Relaxed structures: Ta(110) on MgAl2O4(001) (spinel structure)

The metal film is strained to fit the substrate, and the learned potential PET-MAD placed it. DFT then relaxed the substrate's upper half and the film's two nearest planes, with the rest of the film rigid.

The substrate's slab alone (16 Al, 8 Mg and 32 O atoms), relaxed in r2SCAN+rVV10:
56
Lattice="5.7061 5.7061 0 -5.7061 5.7061 0 0 0 27.0688" pbc="T T F"
O 0 2.95 5.5
O 0.004 5.427 5.535
O -0.007 8.838 5.535
O -0.004 11.315 5.502
Mg -1.418 1.421 5.718
Mg 1.419 1.432 5.716
O -2.769 3.023 5.719
O 2.767 3.025 5.738
O -2.94 5.535 5.719
O 2.936 5.534 5.738
Al -1.378 4.291 5.783
Al 1.39 4.299 5.802
Al -1.391 9.967 5.802
Al 1.378 9.973 5.784
Mg -0.001 7.133 6.464
O -4.114 4.265 7.608
O -1.593 4.294 7.608
O 1.6 4.295 7.634
O 4.105 4.264 7.634
Al -2.826 5.7 7.714
O -4.065 7.128 7.731
O 4.064 7.136 7.731
Al 2.826 8.565 7.715
Al 2.828 5.705 7.757
O -1.541 7.128 7.762
O 1.539 7.137 7.762
Al -2.83 8.56 7.757
Mg 0 4.28 8.686
Mg 0 9.986 8.686
Al -1.424 1.452 9.616
O -2.848 5.819 9.613
O 2.85 5.922 9.643
Al -4.28 7.108 9.617
O -2.849 8.345 9.644
O 2.849 8.446 9.612
O 0.015 0.173 9.741
O -0.015 2.679 9.74
Al -1.42 7.106 9.66
Al 1.422 7.16 9.658
O -0.014 5.872 9.767
O 0.015 8.394 9.767
Mg -2.852 4.28 10.908
O -1.254 1.345 11.636
O 1.255 1.511 11.635
Al -0.019 2.888 11.571
Al -0.008 5.656 11.59
Al 0.015 8.608 11.591
Al 0.02 11.376 11.572
Mg 2.849 2.861 11.658
Mg 2.861 5.698 11.657
O 1.258 7.046 11.654
O -1.254 7.22 11.655
O -1.147 4.276 11.838
O 1.148 9.991 11.84
O 1.33 4.278 11.869
O -1.328 9.99 11.871

The strained film alone (36 Ta atoms), relaxed in r2SCAN+rVV10:
36
Lattice="5.7061 5.7061 0 -5.7061 5.7061 0 0 0 27.0688" pbc="T T F"
Ta 1.042 1.196 13.868
Ta -0.86 3.098 13.868
Ta 2.311 3.732 13.868
Ta -2.761 5 13.868
Ta 0.408 5.634 13.868
Ta 3.579 6.268 13.868
Ta -1.493 7.536 13.868
Ta 1.677 8.17 13.868
Ta -0.226 10.072 13.868
Ta -0.545 0.876 16.213
Ta -2.447 2.778 16.213
Ta 0.723 3.412 16.213
Ta 3.893 4.046 16.213
Ta -4.349 4.68 16.213
Ta -1.179 5.314 16.213
Ta 1.991 5.948 16.213
Ta -3.081 7.216 16.213
Ta 0.089 7.85 16.213
Ta 1.037 1.188 18.581
Ta -0.865 3.09 18.581
Ta 2.305 3.724 18.581
Ta -2.767 4.992 18.581
Ta 0.403 5.626 18.581
Ta 3.573 6.26 18.581
Ta -1.499 7.528 18.581
Ta 1.671 8.162 18.581
Ta -0.231 10.064 18.581
Ta -0.548 0.871 20.912
Ta -2.45 2.773 20.912
Ta 0.72 3.407 20.912
Ta 3.89 4.041 20.912
Ta -4.352 4.675 20.912
Ta -1.182 5.309 20.912
Ta 1.988 5.943 20.912
Ta -3.084 7.211 20.912
Ta 0.086 7.845 20.912
